Relaxed structures: Immm Na2PtO2(010) on Fd-3m Ge(110)

3 cells of Na2PtO2(010) on 4 of Ge(110), with [10-1] along [1-1-1]; the film is strained by +4.2% and −1.2% in the plane and −0.3% along its normal. The learned potential PET-MAD placed the film on the substrate, for up to three pairs of terminations. DFT then relaxed up to 6 Å on each side of the interface, with the rest of the substrate held and the rest of the film rigid, and the same atoms of each slab alone.

The interface (88 Ge, 8 H, 48 Na, 48 O and 24 Pt atoms), relaxed in r2SCAN+rVV10:
216
Lattice="8.0016 5.658 0 -8.0016 5.658 0 0 0 53.76" pbc="T T F"
H 0.011 1.942 7.28
H -6 5.136 7.276
H -1.999 5.136 7.276
H 2.001 5.136 7.276
H 6.002 5.136 7.276
H -3.99 7.6 7.28
H 0.011 7.6 7.28
H 4.012 7.6 7.28
Ge -3.997 2.852 8.522
Ge 0.004 2.852 8.522
Ge 4.005 2.852 8.522
Ge -1.997 4.229 8.522
Ge 2.004 4.229 8.522
Ge 0.004 8.509 8.522
Ge -1.997 9.887 8.522
Ge 2.004 9.887 8.522
Ge 0.004 1.418 10.493
Ge -5.998 5.659 10.494
Ge -1.997 5.659 10.494
Ge 2.004 5.659 10.494
Ge 6.005 5.659 10.494
Ge -3.997 7.076 10.493
Ge 0.004 7.076 10.493
Ge 4.005 7.076 10.493
Ge -3.999 2.829 12.496
Ge 0.002 2.829 12.496
Ge -5.999 4.246 12.496
Ge -1.998 4.246 12.496
Ge 2.003 4.246 12.496
Ge 6.004 4.246 12.496
Ge -3.999 8.487 12.496
Ge 0.002 8.487 12.496
Ge 0 1.414 14.496
Ge -6.001 5.658 14.496
Ge -2 5.658 14.496
Ge 2 5.658 14.496
Ge 6.001 5.658 14.496
Ge -4.001 7.072 14.496
Ge 0 7.073 14.496
Ge 4.001 7.072 14.496
Ge -4.001 2.829 16.497
Ge 0 2.829 16.497
Ge 4.001 2.829 16.497
Ge -6.001 4.244 16.497
Ge -2 4.244 16.497
Ge 2 4.244 16.497
Ge 6.001 4.244 16.497
Ge 0 8.487 16.497
Ge 0 1.414 18.497
Ge -6.001 5.658 18.497
Ge -2 5.658 18.497
Ge 2 5.658 18.497
Ge 6.001 5.658 18.497
Ge -4.001 7.072 18.497
Ge 0 7.073 18.497
Ge 4.001 7.072 18.497
Ge -4.001 2.829 20.498
Ge 0 2.829 20.498
Ge 4.001 2.829 20.498
Ge -6.001 4.244 20.498
Ge -2 4.244 20.498
Ge 2 4.244 20.498
Ge 6.001 4.244 20.498
Ge 0 8.487 20.498
Ge 0 1.414 22.498
Ge -6.001 5.658 22.498
Ge -2 5.658 22.498
Ge 2 5.658 22.498
Ge 6.001 5.658 22.498
Ge -4.001 7.072 22.498
Ge 0 7.073 22.498
Ge 4.001 7.072 22.498
Ge -3.987 2.829 24.53
Ge -0.001 2.81 24.481
Ge 3.981 2.853 24.455
Ge -1.987 4.215 24.455
Ge 5.981 4.241 24.531
Ge 1.995 4.258 24.48
Ge -0.005 8.489 24.525
Ge 1.998 9.894 24.524
Ge -2.032 5.631 26.41
Ge 0.029 6.937 26.449
Ge -3.982 7.086 26.406
Ge -0.077 1.467 26.519
Ge 2.07 5.602 26.512
Ge -6.044 5.779 26.453
Ge 5.983 5.627 26.593
Ge 4.014 7.095 26.589
Ge -0.029 8.489 28.392
Ge 2.004 9.874 28.394
Ge 0.013 2.86 28.467
Ge -3.71 3.128 28.469
Ge 1.979 4.211 28.459
Ge -2.314 9.581 28.468
Ge -1.733 4.641 28.6
Ge -4.296 8.074 28.593
O -6.273 4.618 30.368
O 0.238 8.069 30.368
O -3.647 2.66 30.54
Na 1.313 1.337 30.586
O 5.614 4.364 30.562
Na -3.964 5.202 30.647
Na 0.648 5.685 30.584
Na -2.072 7.478 30.633
Pt 4.983 6.34 30.71
Pt 2.312 8.19 30.659
Pt -0.347 10.151 30.662
O -0.947 0.724 30.842
Na -1.317 2.982 30.884
Na 3.28 4.035 30.89
O 2.911 6.303 30.856
Na -6.096 4.837 32.894
O -3.774 5.274 32.93
O -2.273 7.374 32.919
Na 0.05 7.812 32.896
O 1.581 1.506 32.96
Na -3.452 2.942 32.955
O -1.099 3.395 33.041
Pt 0.977 3.495 33.001
O 3.054 3.596 33.038
Na 5.406 4.047 32.96
Pt -1.692 5.378 32.972
O 0.374 5.485 32.951
Pt -4.355 7.27 32.973
Na -0.715 1.055 33.051
Na 2.668 5.936 33.056
Na 1.382 1.211 35.235
O -3.625 2.644 35.232
O 5.574 4.327 35.237
O -6.29 4.53 35.196
Na -3.971 4.989 35.216
Na 0.565 5.759 35.232
Pt 4.975 6.315 35.248
Na -2.082 7.639 35.213
O 0.237 8.1 35.2
Pt 2.306 8.203 35.225
Pt -0.357 10.084 35.224
O -0.955 0.753 35.263
Na -1.314 3.095 35.264
Na 3.261 3.876 35.263
O 2.904 6.219 35.268
Na -0.75 1.048 37.498
O 1.57 1.509 37.499
Na -3.417 2.934 37.498
O -1.097 3.395 37.499
Pt 0.972 3.484 37.498
O 3.041 3.572 37.499
Na 5.365 4.03 37.499
Na -6.084 4.82 37.498
O -3.764 5.281 37.499
Pt -1.696 5.37 37.498
O 0.373 5.457 37.499
Na 2.697 5.916 37.499
Pt -4.363 7.256 37.498
O -2.294 7.343 37.499
Na 0.03 7.802 37.499
O -0.96 0.743 39.761
Na 1.364 1.201 39.762
O -3.628 2.628 39.761
Na -1.303 3.087 39.762
Na 3.251 3.877 39.761
O 5.571 4.338 39.762
O -6.295 4.514 39.761
Na -3.971 4.973 39.762
Na 0.584 5.763 39.761
O 2.904 6.224 39.762
Pt 4.973 6.313 39.76
Na -2.083 7.649 39.761
O 0.237 8.11 39.762
Pt 2.305 8.199 39.76
Pt -0.362 10.085 39.76
Na -0.75 1.048 42.023
O 1.57 1.509 42.024
Na -3.417 2.934 42.023
O -1.097 3.395 42.024
Pt 0.972 3.484 42.022
O 3.041 3.572 42.023
Na 5.365 4.03 42.024
Na -6.084 4.82 42.023
O -3.764 5.281 42.024
Pt -1.696 5.37 42.022
O 0.373 5.457 42.023
Na 2.697 5.916 42.024
Pt -4.363 7.256 42.022
O -2.294 7.343 42.023
Na 0.03 7.802 42.024
O -0.962 0.752 44.302
Na 1.383 1.232 44.266
O -3.629 2.638 44.302
Na -1.284 3.119 44.266
Na 3.228 3.848 44.267
O 5.567 4.329 44.301
O -6.297 4.524 44.302
Na -3.952 5.005 44.266
Na 0.561 5.734 44.267
O 2.9 6.215 44.301
Pt 4.969 6.313 44.339
Na -2.107 7.62 44.267
O 0.233 8.101 44.301
Pt 2.302 8.199 44.339
Pt -0.365 10.085 44.339
Na -0.65 1.196 46.502
O 1.574 1.513 46.527
Na -3.317 3.082 46.502
O -1.093 3.399 46.527
Pt 0.969 3.487 46.5
O 3.033 3.575 46.535
Na 5.261 3.89 46.501
Na -5.985 4.968 46.502
O -3.761 5.285 46.527
Pt -1.698 5.373 46.5
O 0.366 5.461 46.535
Na 2.594 5.776 46.501
Pt -4.366 7.259 46.5
O -2.301 7.347 46.535
Na -0.073 7.662 46.501

The strained slab of Immm Na2PtO2(010) alone (48 Na, 48 O and 24 Pt atoms), relaxed in r2SCAN+rVV10:
120
Lattice="8.0016 5.658 0 -8.0016 5.658 0 0 0 28.8" pbc="T T F"
O -0.956 0.74 6.503
Na 1.244 1.022 6.506
O -3.623 2.626 6.502
Na -1.423 2.908 6.506
Na 3.369 4.028 6.505
O 5.569 4.309 6.505
O -6.29 4.512 6.502
Na -4.09 4.794 6.506
Na 0.701 5.914 6.505
O 2.901 6.195 6.505
Pt 4.974 6.297 6.533
Na -1.966 7.8 6.505
O 0.234 8.081 6.505
Pt 2.306 8.183 6.533
Pt -0.361 10.069 6.533
Na -0.783 0.979 8.743
O 1.572 1.483 8.701
Na -3.451 2.865 8.743
O -1.095 3.369 8.701
Pt 0.973 3.465 8.665
O 3.042 3.561 8.699
Na 5.399 4.064 8.745
Na -6.119 4.751 8.743
O -3.762 5.255 8.701
Pt -1.694 5.351 8.665
O 0.374 5.447 8.699
Na 2.731 5.95 8.745
Pt -4.362 7.237 8.665
O -2.293 7.333 8.699
Na 0.064 7.836 8.745
O -0.955 0.733 11.011
Na 1.36 1.177 10.987
O -3.622 2.619 11.011
Na -1.307 3.063 10.987
Na 3.257 3.859 10.987
O 5.571 4.303 11.014
O -6.289 4.505 11.011
Na -3.974 4.949 10.987
Na 0.589 5.744 10.987
O 2.903 6.189 11.014
Pt 4.975 6.29 11.023
Na -2.078 7.63 10.987
O 0.236 8.075 11.014
Pt 2.308 8.176 11.023
Pt -0.359 10.062 11.023
Na -0.746 1.023 13.256
O 1.574 1.484 13.258
Na -3.413 2.909 13.256
O -1.093 3.37 13.258
Pt 0.976 3.459 13.256
O 3.045 3.546 13.257
Na 5.369 4.005 13.258
Na -6.08 4.795 13.256
O -3.76 5.256 13.258
Pt -1.692 5.345 13.256
O 0.377 5.433 13.257
Na 2.701 5.891 13.258
Pt -4.359 7.231 13.256
O -2.29 7.319 13.257
Na 0.034 7.777 13.258
O -0.956 0.718 15.519
Na 1.368 1.176 15.52
O -3.623 2.603 15.519
Na -1.299 3.062 15.52
Na 3.255 3.852 15.519
O 5.575 4.313 15.52
O -6.291 4.489 15.519
Na -3.967 4.948 15.52
Na 0.588 5.738 15.519
O 2.908 6.199 15.52
Pt 4.976 6.288 15.518
Na -2.079 7.624 15.519
O 0.241 8.085 15.52
Pt 2.309 8.174 15.518
Pt -0.358 10.06 15.518
Na -0.746 1.023 17.781
O 1.574 1.484 17.782
Na -3.413 2.909 17.781
O -1.093 3.37 17.782
Pt 0.976 3.459 17.78
O 3.045 3.546 17.782
Na 5.369 4.005 17.782
Na -6.08 4.795 17.781
O -3.76 5.256 17.782
Pt -1.692 5.345 17.78
O 0.377 5.433 17.782
Na 2.701 5.891 17.782
Pt -4.359 7.231 17.78
O -2.29 7.319 17.782
Na 0.034 7.777 17.782
Na 1.387 1.208 20.024
Na -1.28 3.094 20.024
Na 3.232 3.823 20.026
Na -3.948 4.979 20.024
Na 0.565 5.709 20.026
Na -2.102 7.595 20.026
O -0.958 0.727 20.06
O -3.625 2.613 20.06
O 5.571 4.304 20.059
O -6.293 4.499 20.06
O 2.904 6.19 20.059
Pt 4.973 6.288 20.097
O 0.237 8.076 20.059
Pt 2.306 8.174 20.097
Pt -0.361 10.06 20.097
Na -0.646 1.171 22.26
O 1.578 1.488 22.285
Na -3.313 3.057 22.26
O -1.089 3.374 22.285
Pt 0.973 3.462 22.258
O 3.038 3.55 22.293
Na 5.265 3.865 22.259
Na -5.981 4.943 22.26
O -3.757 5.26 22.285
Pt -1.694 5.348 22.258
O 0.37 5.436 22.293
Na 2.598 5.751 22.259
Pt -4.362 7.234 22.258
O -2.297 7.322 22.293
Na -0.069 7.637 22.259
